Relaxed structures from a DFT study of Si on Ga's site at the Ga core of the 30° Shockley partial in GaAs (F-43m)

They can include metastable forms and reference structures, such as a clean host or a free molecule. Learned potentials proposed many of the starting structures, and made any amorphous part.

The defect in the dipole's cell (As288Ga287Si, charge +1), relaxed in r2SCAN:
576
Lattice="21.4436 -19.6645 0.9696 20.3312 19.6645 -0.8532 0 0 16.0337" pbc="T T T"
As 12.494 9.407 -0.36
Ga 28.722 10.222 -0.284
As 17.195 6.134 -0.184
As 24.148 6.125 -0.152
Ga 19.514 6.943 -0.151
Ga 26.451 6.94 -0.204
As 19.487 9.396 -0.163
As 26.425 9.389 -0.208
Ga 14.827 10.219 -0.236
Ga 21.803 10.209 -0.157
As 14.852 12.684 -0.211
As 21.912 2.852 -0.073
Ga 17.26 3.683 -0.118
Ga 24.213 3.674 -0.098
As 21.804 12.663 -0.121
Ga 17.186 13.49 -0.134
Ga 24.114 13.478 -0.149
As 24.136 15.931 -0.073
Ga 22.027 0.401 0.045
As 17.245 15.948 -0.047
Ga 19.578 16.78 -0.02
As 12.97 -0.458 0.143
Ga 15.216 0.413 0.054
Ga 26.867 -2.857 0.239
Ga 12.989 -2.919 0.289
As 29.296 -6.936 0.402
As 31.653 -3.586 0.402
Ga 10.731 -6.307 0.471
Ga 31.624 -6.075 0.495
As 10.759 -3.898 0.478
As 8.393 -7.01 0.598
Ga 6.1 -2.903 0.722
Ga 34.007 -2.807 0.866
As 6.137 -0.429 0.862
Ga 3.899 0.442 0.969
As 41.206 -0.42 1.096
Ga 38.915 0.416 1.158
As 4.219 2.884 1.207
As 34.161 -0.368 1.299
Ga 6.581 3.685 1.269
As 6.637 6.143 1.37
Ga 34.489 3.762 1.517
As 34.529 6.198 1.541
Ga 8.982 6.928 1.557
Ga 11.328 10.251 1.617
As 11.427 2.808 1.683
As 32.197 2.99 1.685
As 13.689 6.131 1.721
Ga 29.912 6.983 1.668
As 29.896 9.424 1.69
As 9.582 -0.624 1.766
Ga 13.743 3.674 1.798
As 27.622 6.135 1.788
Ga 16.016 6.949 1.804
As 15.998 9.407 1.783
As 22.96 9.39 1.843
Ga 18.324 10.216 1.837
Ga 25.269 10.203 1.805
As 25.263 12.653 1.836
As 18.433 2.858 1.91
As 25.381 2.856 1.907
Ga 20.744 3.673 1.92
Ga 27.673 3.683 1.855
As 20.678 6.125 1.861
Ga 22.989 6.938 1.853
As 18.337 12.673 1.874
Ga 20.657 13.489 1.893
As 23.229 -0.419 2.043
As 30.053 -0.41 1.955
Ga 25.53 0.405 2.002
As 20.705 15.945 1.977
Ga 23.022 16.775 1.959
As 16.28 -0.416 2.114
Ga 11.766 0.394 2.076
Ga 18.578 0.409 2.07
As 18.727 -16.786 2.212
Ga 21.042 -15.955 2.178
As 21.048 -3.684 2.19
Ga 16.411 -2.868 2.217
Ga 23.36 -2.87 2.191
As 21.107 -13.501 2.253
Ga 16.504 -12.663 2.316
Ga 23.428 -12.683 2.263
As 16.506 -10.216 2.337
As 23.451 -10.227 2.29
Ga 18.815 -9.402 2.292
Ga 25.776 -9.415 2.334
As 18.793 -6.951 2.274
As 25.769 -6.958 2.307
Ga 21.105 -6.136 2.258
As 14.119 -3.705 2.308
As 28.053 -3.681 2.285
Ga 30.371 -2.827 2.323
Ga 14.158 -6.159 2.353
Ga 28.094 -6.139 2.379
Ga 9.557 -3.012 2.41
Ga 32.173 0.653 2.39
As 30.449 -10.259 2.484
Ga 11.878 -9.443 2.467
As 11.864 -7.001 2.496
As 32.793 -6.935 2.536
Ga 7.235 -6.204 2.617
As 7.251 -3.76 2.672
Ga 7.492 0.412 2.748
Ga 35.134 -6.151 2.757
As 35.191 -3.692 2.847
Ga 37.546 -2.888 2.94
As 2.823 -0.424 2.976
Ga 0.537 0.422 3.037
As 37.787 -0.435 3.153
Ga 35.51 0.372 3.261
As 7.795 2.825 3.261
As 35.617 2.86 3.465
Ga 10.17 3.584 3.609
As 10.163 6.07 3.594
Ga 33.38 6.996 3.565
As 12.494 9.405 3.649
Ga 31.079 3.85 3.695
As 31.053 6.261 3.681
Ga 12.492 6.929 3.699
Ga 28.74 10.215 3.718
As 14.927 2.854 3.845
As 28.841 2.861 3.84
As 17.188 6.128 3.825
Ga 26.463 6.949 3.799
As 19.488 9.396 3.843
As 26.433 9.399 3.797
Ga 14.825 10.221 3.776
As 14.845 12.685 3.806
As 21.918 2.854 3.933
Ga 17.252 3.673 3.894
Ga 24.218 3.672 3.907
As 24.159 6.125 3.853
Ga 19.51 6.941 3.858
Ga 21.805 10.212 3.851
As 21.815 12.669 3.885
Ga 17.177 13.489 3.883
Ga 24.129 13.487 3.858
As 24.178 15.946 3.931
Ga 22.069 0.404 4.041
Ga 28.909 0.383 3.976
As 17.231 15.946 3.977
Ga 19.56 16.776 3.998
As 19.774 -0.416 4.063
As 26.629 -0.424 4.054
Ga 15.059 0.409 4.088
As 22.181 -16.782 4.176
Ga 17.58 -15.958 4.235
Ga 24.512 -15.953 4.187
As 17.581 -3.688 4.218
As 24.532 -3.693 4.22
Ga 19.883 -2.868 4.185
As 12.734 -0.437 4.199
As 17.642 -13.501 4.302
As 24.584 -13.498 4.27
Ga 19.954 -12.68 4.266
Ga 26.917 -12.687 4.333
As 19.968 -10.225 4.293
Ga 22.284 -9.41 4.291
As 15.331 -6.962 4.342
As 22.267 -6.956 4.272
Ga 17.635 -6.14 4.28
Ga 24.587 -6.146 4.295
Ga 12.942 -2.886 4.301
Ga 26.847 -2.868 4.253
As 13.052 -10.237 4.44
As 26.951 -10.225 4.352
Ga 15.353 -9.409 4.353
As 29.298 -6.937 4.408
As 31.659 -3.586 4.398
Ga 29.285 -9.411 4.46
Ga 10.673 -6.144 4.488
Ga 31.627 -6.071 4.5
As 10.639 -3.665 4.501
As 8.387 -7 4.604
Ga 6.168 -2.904 4.724
As 6.41 -0.44 4.819
Ga 34.037 -2.846 4.856
Ga 4.083 0.415 4.94
Ga 32.254 0.649 4.871
As 41.146 -0.424 5.135
Ga 38.861 0.419 5.211
As 4.247 2.872 5.204
As 34.373 -0.432 5.286
Ga 6.596 3.674 5.262
As 6.646 6.136 5.367
Ga 34.51 3.761 5.485
As 34.538 6.198 5.546
As 32.23 2.974 5.64
Ga 8.987 6.926 5.559
Ga 11.327 10.252 5.625
As 11.385 2.784 5.715
As 13.677 6.113 5.734
Ga 29.903 7.002 5.713
As 29.893 9.437 5.717
Ga 13.723 3.649 5.815
Ga 27.666 3.688 5.823
As 27.617 6.14 5.798
Ga 16.008 6.937 5.813
As 15.996 9.397 5.79
As 22.959 9.388 5.849
Ga 18.323 10.209 5.845
Ga 25.268 10.198 5.813
As 25.257 12.647 5.849
As 30.241 -0.354 5.943
As 18.439 2.858 5.915
As 25.375 2.856 5.918
Ga 20.748 3.672 5.925
As 20.681 6.124 5.867
Ga 22.992 6.937 5.856
As 18.341 12.666 5.879
Ga 20.662 13.487 5.898
Ga 18.598 0.409 6.04
Ga 25.488 0.404 6.047
As 20.715 15.943 5.977
Ga 23.031 16.78 5.954
As 16.306 -0.421 6.061
As 23.2 -0.422 6.076
As 18.715 -16.784 6.225
Ga 21.033 -15.953 6.191
As 21.042 -3.686 6.205
Ga 16.414 -2.872 6.211
Ga 23.352 -2.873 6.204
As 21.103 -13.499 6.263
Ga 16.508 -12.661 6.32
Ga 23.424 -12.676 6.273
As 16.507 -10.214 6.349
As 23.451 -10.221 6.299
Ga 18.816 -9.402 6.304
Ga 25.778 -9.409 6.344
As 18.79 -6.95 6.289
As 25.776 -6.95 6.315
Ga 14.164 -6.161 6.347
Ga 21.102 -6.138 6.27
As 14.122 -3.709 6.286
As 28.073 -3.664 6.287
Ga 30.395 -2.789 6.314
Ga 11.626 0.383 6.272
Ga 11.878 -9.442 6.443
As 11.867 -7.003 6.438
Ga 28.103 -6.126 6.383
As 30.45 -10.261 6.49
As 32.789 -6.935 6.545
Ga 7.229 -6.218 6.634
Ga 9.524 -3.011 6.626
As 7.226 -3.778 6.716
Ga 35.128 -6.149 6.778
As 35.172 -3.687 6.88
As 2.864 -0.417 6.918
Ga 7.348 0.432 6.948
Ga 37.523 -2.877 6.961
Ga 0.575 0.422 6.998
As 37.693 -0.416 7.213
As 9.515 -0.617 7.256
Ga 35.401 0.456 7.341
As 7.757 2.851 7.29
As 35.6 2.909 7.482
Ga 10.148 3.601 7.632
As 10.154 6.081 7.606
Ga 33.374 7 7.566
Ga 31.081 3.722 7.672
As 31.075 6.174 7.682
Ga 12.488 6.931 7.708
As 12.494 9.405 7.655
Ga 28.724 10.221 7.732
As 28.81 2.889 7.837
As 17.195 6.134 7.832
Ga 26.453 6.941 7.808
As 26.425 9.39 7.807
Ga 14.828 10.215 7.784
As 14.854 12.679 7.812
Ga 29.005 0.45 7.903
As 14.948 2.852 7.852
As 21.912 2.852 7.944
Ga 17.26 3.683 7.898
Ga 24.213 3.673 7.915
As 24.149 6.124 7.863
Ga 19.515 6.943 7.864
As 19.488 9.396 7.853
Ga 21.804 10.208 7.859
As 21.805 12.662 7.895
Ga 17.187 13.487 7.886
Ga 24.115 13.477 7.867
As 24.137 15.931 7.943
As 26.711 -0.411 8.035
As 17.249 15.944 7.972
Ga 19.581 16.778 8.001
As 19.728 -0.415 8.082
Ga 15.216 0.413 8.07
Ga 22.028 0.401 8.062
As 22.192 -16.783 8.175
Ga 17.583 -15.953 8.25
Ga 24.522 -15.956 8.185
As 17.564 -3.684 8.229
As 24.542 -3.685 8.226
Ga 19.869 -2.866 8.195
Ga 26.859 -2.861 8.249
As 12.971 -0.458 8.159
As 17.642 -13.497 8.311
As 24.588 -13.501 8.27
Ga 19.954 -12.679 8.277
Ga 26.923 -12.697 8.335
As 19.972 -10.224 8.302
Ga 22.288 -9.408 8.301
As 22.274 -6.953 8.28
Ga 17.622 -6.138 8.291
Ga 24.594 -6.141 8.302
Ga 12.989 -2.919 8.306
As 13.031 -10.218 8.448
As 26.952 -10.233 8.358
Ga 15.341 -9.408 8.361
As 15.315 -6.958 8.353
As 29.293 -6.941 8.416
As 31.639 -3.59 8.407
Ga 29.284 -9.416 8.467
Ga 10.731 -6.306 8.489
Ga 31.62 -6.076 8.509
As 10.759 -3.898 8.495
As 8.394 -7.011 8.614
Ga 6.1 -2.904 8.738
Ga 33.99 -2.818 8.878
As 6.138 -0.429 8.878
Ga 3.9 0.442 8.986
As 41.213 -0.422 9.124
Ga 38.923 0.414 9.186
As 4.22 2.884 9.223
As 34.148 -0.368 9.317
Ga 6.582 3.685 9.286
As 6.637 6.143 9.387
Ga 34.5 3.762 9.52
As 34.53 6.198 9.552
Ga 8.982 6.926 9.574
Ga 11.329 10.247 9.633
As 11.427 2.807 9.7
As 32.199 3 9.701
As 13.689 6.13 9.738
Ga 29.908 6.992 9.689
As 29.894 9.431 9.714
As 9.582 -0.624 9.782
Ga 13.743 3.673 9.814
As 27.619 6.142 9.805
Ga 16.017 6.946 9.822
As 16 9.403 9.801
Ga 25.269 10.203 9.821
As 18.432 2.857 9.927
As 25.376 2.857 9.924
Ga 20.743 3.673 9.935
Ga 27.664 3.692 9.853
As 20.678 6.124 9.878
Ga 22.989 6.939 9.868
As 22.96 9.39 9.859
Ga 18.326 10.213 9.855
As 18.34 12.67 9.892
As 25.263 12.653 9.853
Ga 20.66 13.487 9.911
As 30.045 -0.413 9.975
Ga 25.522 0.406 10.022
As 20.709 15.943 9.996
Ga 23.026 16.774 9.977
As 16.28 -0.416 10.131
As 23.224 -0.419 10.065
Ga 11.766 0.394 10.093
Ga 18.577 0.409 10.086
As 18.734 -16.788 10.226
Ga 21.047 -15.955 10.195
As 21.047 -3.684 10.208
Ga 16.411 -2.868 10.234
Ga 23.358 -2.87 10.209
As 21.108 -13.501 10.27
Ga 16.505 -12.664 10.329
Ga 23.43 -12.684 10.28
As 23.451 -10.227 10.307
Ga 18.816 -9.403 10.309
As 18.793 -6.951 10.292
As 25.768 -6.958 10.323
Ga 21.105 -6.137 10.275
As 14.119 -3.705 10.325
As 28.048 -3.683 10.298
Ga 30.366 -2.835 10.33
As 16.506 -10.216 10.353
Ga 25.776 -9.416 10.35
Ga 14.158 -6.158 10.37
Ga 28.093 -6.142 10.393
Ga 9.557 -3.012 10.426
Ga 32.156 0.663 10.386
As 30.449 -10.261 10.501
Ga 11.878 -9.441 10.485
As 11.864 -6.999 10.514
As 32.795 -6.939 10.548
Ga 7.235 -6.203 10.633
As 7.251 -3.759 10.688
Ga 35.133 -6.151 10.776
Ga 7.493 0.412 10.765
As 35.187 -3.685 10.861
Ga 37.547 -2.893 10.957
As 2.829 -0.425 10.995
Ga 0.546 0.422 11.057
As 37.773 -0.437 11.181
Ga 35.499 0.385 11.257
As 7.796 2.825 11.278
As 35.633 2.863 11.466
Ga 10.17 3.584 11.627
As 10.164 6.07 11.612
Ga 33.383 6.992 11.576
Ga 31.061 3.852 11.685
As 31.054 6.261 11.704
Ga 12.493 6.928 11.716
As 12.495 9.404 11.666
Ga 28.736 10.221 11.737
As 28.825 2.878 11.85
As 17.189 6.126 11.842
Ga 26.458 6.953 11.816
As 26.431 9.401 11.815
Ga 14.826 10.219 11.793
As 14.847 12.685 11.822
As 14.927 2.853 11.862
As 21.915 2.855 11.95
Ga 17.252 3.672 11.911
Ga 24.213 3.675 11.923
As 24.156 6.127 11.87
Ga 19.51 6.94 11.875
As 19.489 9.395 11.861
Ga 21.806 10.211 11.868
As 21.816 12.668 11.902
Ga 17.18 13.487 11.899
Ga 24.13 13.487 11.875
As 24.181 15.946 11.949
Ga 28.896 0.409 11.962
As 17.234 15.944 11.992
Ga 19.563 16.775 12.014
As 19.77 -0.417 12.081
As 26.629 -0.421 12.077
Ga 15.058 0.409 12.104
Ga 22.063 0.405 12.059
As 22.185 -16.782 12.194
Ga 17.599 -15.955 12.248
Ga 24.515 -15.952 12.204
As 17.58 -3.69 12.235
As 24.536 -3.69 12.238
Ga 19.881 -2.868 12.203
As 12.733 -0.437 12.216
As 17.643 -13.5 12.317
As 24.585 -13.497 12.288
Ga 19.956 -12.679 12.283
As 19.969 -10.224 12.31
Ga 22.286 -9.408 12.308
As 22.27 -6.954 12.289
Ga 17.634 -6.141 12.298
Ga 24.591 -6.144 12.313
Ga 12.941 -2.886 12.318
Ga 26.853 -2.866 12.268
Ga 26.918 -12.686 12.351
As 26.951 -10.224 12.369
Ga 15.352 -9.411 12.369
As 15.33 -6.964 12.359
As 29.297 -6.937 12.424
As 31.651 -3.604 12.403
As 13.051 -10.24 12.457
Ga 29.285 -9.413 12.478
Ga 10.672 -6.143 12.506
Ga 31.63 -6.091 12.516
As 10.638 -3.664 12.519
As 8.385 -6.996 12.622
Ga 6.17 -2.904 12.741
As 6.414 -0.44 12.836
Ga 34.006 -2.856 12.86
Si 32.233 0.672 12.894
Ga 4.088 0.416 12.958
As 41.146 -0.424 13.15
Ga 38.863 0.423 13.226
As 4.249 2.873 13.222
As 34.298 -0.39 13.298
Ga 6.598 3.675 13.279
As 6.648 6.137 13.384
Ga 34.54 3.739 13.49
As 32.232 2.94 13.628
As 34.527 6.179 13.56
Ga 8.988 6.927 13.576
Ga 11.329 10.251 13.642
As 11.385 2.784 13.732
Ga 29.898 7.005 13.73
As 29.891 9.439 13.733
Ga 13.723 3.649 13.832
Ga 27.656 3.694 13.843
As 13.677 6.113 13.751
As 27.612 6.145 13.815
Ga 16.008 6.936 13.83
As 15.997 9.396 13.807
Ga 25.267 10.199 13.832
As 30.277 -0.332 13.914
As 18.438 2.858 13.933
As 25.369 2.858 13.935
Ga 20.747 3.673 13.943
As 20.68 6.124 13.885
Ga 22.99 6.937 13.874
As 22.959 9.389 13.868
Ga 18.324 10.208 13.862
As 25.257 12.647 13.868
As 18.342 12.665 13.896
Ga 20.663 13.487 13.914
As 20.716 15.943 13.993
Ga 23.033 16.781 13.97
As 16.304 -0.421 14.078
As 23.196 -0.422 14.092
Ga 18.595 0.409 14.058
Ga 25.482 0.407 14.066
As 18.72 -16.781 14.243
Ga 21.039 -15.951 14.208
As 21.043 -3.687 14.222
Ga 16.413 -2.873 14.228
Ga 23.353 -2.872 14.222
As 21.105 -13.496 14.281
Ga 16.504 -12.672 14.337
Ga 23.427 -12.673 14.29
As 23.456 -10.216 14.316
Ga 18.813 -9.406 14.32
As 18.789 -6.954 14.306
As 25.786 -6.939 14.332
Ga 21.101 -6.139 14.287
As 14.121 -3.71 14.303
As 28.093 -3.638 14.305
Ga 30.437 -2.802 14.339
Ga 11.626 0.383 14.29
As 16.502 -10.222 14.366
Ga 25.784 -9.402 14.361
Ga 14.163 -6.162 14.364
Ga 28.117 -6.112 14.402
As 30.452 -10.26 14.507
Ga 11.878 -9.444 14.46
As 11.867 -7.004 14.455
As 32.791 -6.936 14.563
Ga 9.524 -3.01 14.644
Ga 7.228 -6.216 14.652
As 7.225 -3.776 14.734
Ga 35.128 -6.14 14.786
As 35.168 -3.67 14.885
As 2.866 -0.417 14.934
Ga 37.524 -2.875 14.971
Ga 0.577 0.423 15.012
Ga 7.349 0.433 14.966
As 37.672 -0.412 15.209
As 9.515 -0.617 15.274
As 7.758 2.852 15.307
Ga 35.385 0.471 15.381
As 35.6 2.918 15.507
Ga 10.148 3.602 15.649
As 10.155 6.082 15.623
Ga 33.375 6.992 15.587
Ga 31.078 3.704 15.712
As 31.079 6.159 15.682
Ga 12.489 6.932 15.725
Ga 29.022 0.459 15.942
As 14.948 2.852 15.869
As 28.804 2.89 15.851
As 26.722 -0.408 16.037
As 19.726 -0.416 16.099
As 22.193 -16.782 16.193
Ga 24.523 -15.954 16.202
As 17.563 -3.686 16.246
As 24.548 -3.681 16.242
Ga 19.868 -2.867 16.212
Ga 17.587 -15.949 16.268
As 17.64 -13.495 16.33
As 24.589 -13.499 16.287
Ga 19.954 -12.677 16.294
As 19.972 -10.223 16.319
Ga 22.289 -9.406 16.317
As 22.277 -6.951 16.296
Ga 17.621 -6.139 16.308
Ga 24.597 -6.137 16.319
Ga 26.924 -12.695 16.352
As 26.953 -10.23 16.375
Ga 15.34 -9.412 16.379
As 15.314 -6.961 16.37
As 13.03 -10.225 16.463
Ga 29.285 -9.413 16.484
